Crystal record: GdPt3Ge (P4mm)

GdPt3Ge was modelled from YPt3Ge (P4mm; itself a constructed crystal) by replacing Y by Sc, then replacing Sc by Gd.

How was it computed?
Our DFT code relaxed the cell in PBEsol, with our DFT code's soft PAW datasets, plane waves to 420 eV, Gaussian smearing of 0.1 eV. A copy was also relaxed with the hybrid HSE06 (our DFT code) and the machine-learned potential PET-OMat-S.

Computing times, on virtual CPUs of a shared AMD EPYC server
Method | k-points | One run
PBEsol (our DFT code) | 10×10×7 | 76 s on 1 CPU
r2SCAN (our DFT code) | 10×10×7 | 94 s on 1 CPU
OFR2 (VASP) | 10×10×7 | not given
HSE06 (our DFT code) | 8×8×6 | 75 s on 8 CPUs
HISS (our DFT code) | 8×8×6 | 76 s on 8 CPUs
PET-OMat-S | n/a | under 1 s on 1 CPU
One run is the wall time to compute the 5-atom cell from scratch, at fixed geometry with those k-points, plus any analysis of its bands, orbitals and charges, which differs between methods.

PBEsol: Without U the 4f levels lie too near the Fermi level. HSE06: An open 4f shell can settle in one of several states, which need not be the lowest. HSE06 tends to make a metal's bands too wide and its moments too large, so a GGA is often nearer to measurement. Bulk GdPt3Ge was computed with parallel spins. At its relaxed geometry under PBEsol, the lower of two antiparallel starts ends within 15 meV per magnetic atom, so the true order is left open.

Where are the atoms?
data_GdPt3Ge
_symmetry_space_group_name_H-M 'P4mm'
_symmetry_Int_Tables_number 99
_cell_length_a 4.02
_cell_length_b 4.02
_cell_length_c 5.69
_cell_angle_alpha 90
_cell_angle_beta 90
_cell_angle_gamma 90
loop_
_atom_site_label
_atom_site_fract_x
_atom_site_fract_y
_atom_site_fract_z
Ge1 0.5 0.5 0.6742
Gd1 0 0 0.9965
Pt1 0.5 0.5 0.0876
Pt2 0 0.5 0.4216

What does the calculation predict?
Property | Method and value
Formation energy (eV/atom) | PBEsol gives −0.912, HSE06 gives −1.047, PET-OMat-S gives −0.907
Spin moment per atom (μB) | PBEsol gives 1.40, HSE06 gives 1.44
Volume per atom (Å³) | PBEsol gives 18.39, HSE06 gives 18.72, PET-OMat-S gives 19.01
Bulk modulus (GPa) | PBEsol gives 134, HSE06 gives 134, PET-OMat-S gives 126

It has no band gap in PBEsol. It has none in HSE06 or HISS either.

What is known of its stability?
At 0 K, PBEsol finds no imaginary vibration at the zone centre.